Relaxed point defects in LaPb3 (Pm-3m)

Each is one defect in a periodic cell, named by the atoms that it adds and removes. Nearby atoms may have rearranged, and its site needn't be the most stable one. Unless it was free, the lattice is the bulk crystal's, which may come from another functional.

One La vacancy (La11Pb36), relaxed in r2SCAN:
47
Lattice="-4.9476 -4.9476 9.8953 9.8953 0 9.8953 -9.8953 4.9476 4.9476" pbc="T T T"
Pb -2.389 0 2.389
Pb -4.948 2.474 2.474
Pb -2.474 -2.474 4.948
La -4.942 0 4.942
La 4.948 0 4.948
Pb -2.45 2.454 4.938
Pb -7.516 2.568 4.949
La 0.005 -0.011 4.978
Pb -9.894 2.568 7.327
Pb -7.501 4.938 7.342
Pb -7.421 0 7.421
Pb -2.495 0.001 7.442
Pb 2.467 0 7.428
Pb -4.941 2.473 7.416
Pb 0 2.474 7.421
Pb -4.949 -2.568 7.516
Pb -7.327 -2.568 9.894
Pb -2.572 -2.582 9.915
Pb 2.474 -2.474 9.895
La -9.901 0 9.901
La -4.95 0.011 9.892
La -0.003 0 9.898
La 4.917 0.011 9.89
Pb -7.427 2.473 9.902
Pb -2.466 2.482 9.909
Pb -4.928 -2.582 12.271
Pb 4.957 -2.454 12.345
Pb -7.4 0.001 12.348
Pb -0.014 -2.482 12.362
Pb -2.474 0 12.369
Pb 2.453 -0.001 12.39
Pb -9.905 2.454 12.393
Pb -4.934 2.482 12.377
Pb -12.454 0 12.454
Pb -0.02 2.582 12.467
Pb -2.481 -2.482 14.829
Pb 2.479 -2.473 14.836
La -9.865 -0.011 14.848
La -4.945 0 14.84
La 0.003 -0.011 14.846
Pb -2.376 2.582 14.823
Pb -0.006 -2.473 17.322
Pb -7.415 0 17.31
Pb -2.453 -0.001 17.296
Pb 2.554 -4.938 17.396
Pb -2.498 -2.454 19.8
La -4.953 0.011 19.76

One Pb vacancy (La12Pb35), relaxed in r2SCAN:
47
Lattice="-4.9476 -4.9476 9.8953 9.8953 0 9.8953 -9.8953 4.9476 4.9476" pbc="T T T"
Pb -2.428 0.078 2.463
La -0.003 -0.03 4.984
Pb -7.42 2.483 4.974
Pb -2.474 0 7.421
Pb 2.48 0.004 7.418
Pb -4.952 2.493 7.404
Pb -0.015 2.472 7.443
La -4.945 0.03 9.859
La 0.006 -0.01 9.912
La 4.93 0.022 9.896
Pb -7.421 2.474 9.895
Pb -2.463 2.467 9.914
Pb 2.457 2.473 9.889
Pb -7.366 -2.479 9.973
Pb -2.526 -2.469 9.977
Pb -2.53 -4.857 12.377
Pb -9.852 -2.472 12.373
Pb -0.043 -2.475 12.365
Pb -7.365 -0.09 12.362
Pb -2.52 -0.078 12.38
Pb -12.38 0.018 12.378
Pb 2.474 0 12.369
Pb -9.891 2.455 12.386
Pb -4.958 2.48 12.379
Pb -0.036 2.462 12.374
La 0.015 -4.933 14.833
Pb -7.369 -2.479 14.761
Pb -2.529 -2.469 14.765
Pb 2.491 -2.473 14.849
Pb 7.411 -2.467 14.824
La -9.895 0 14.843
La 0.017 -0.022 14.842
La 4.941 0.01 14.826
Pb -7.423 2.464 14.816
Pb -2.474 2.474 14.843
La 0.002 4.929 14.815
La -4.949 0.018 14.87
Pb 2.465 -4.94 17.325
Pb 0 -2.474 17.317
Pb 4.963 -2.472 17.295
Pb -7.41 -0.018 17.308
Pb -2.465 -0.008 17.308
Pb 2.468 -0.004 17.321
Pb -4.911 2.486 17.312
Pb 0.01 2.468 17.307
La -4.948 0 19.791
La -0.015 -0.015 19.801
